Relaxed crystal structures

CoSbTe (P21/c), relaxed in r2SCAN:
{"group": "P2_1/c", "cell": {"a": 6.503, "b": 6.223, "c": 6.488, "beta": 107.02}, "sites": [["Co", "4e", 0.2494, 0.0017, 0.2482], ["Sb", "4e", 0.3661, 0.3604, 0.1355], ["Te", "4e", 0.1429, 0.6359, 0.3576]]}

CoSbTe (Pmn21), relaxed in r2SCAN:
{"group": "Pmn2_1", "cell": {"a": 3.85, "b": 5.243, "c": 6.218}, "sites": [["Co", "2a", 0, 0.7482, 0], ["Sb", "2a", 0, 0.9768, 0.359], ["Te", "2a", 0, 0.533, 0.6346]]}

Zn2Ga2Te5 (Imm2), relaxed in r2SCAN:
{"group": "Imm2", "cell": {"a": 4.23, "b": 21.242, "c": 6.146}, "sites": [["Zn", "4d", 0, 0.1976, 0], ["Ga", "4d", 0, 0.4065, 0.0091], ["Te", "2b", 0.5, 0, 0.2447], ["Te", "4d", 0.5, 0.1983, 0.2613], ["Te", "4d", 0.5, 0.4062, 0.273]]}
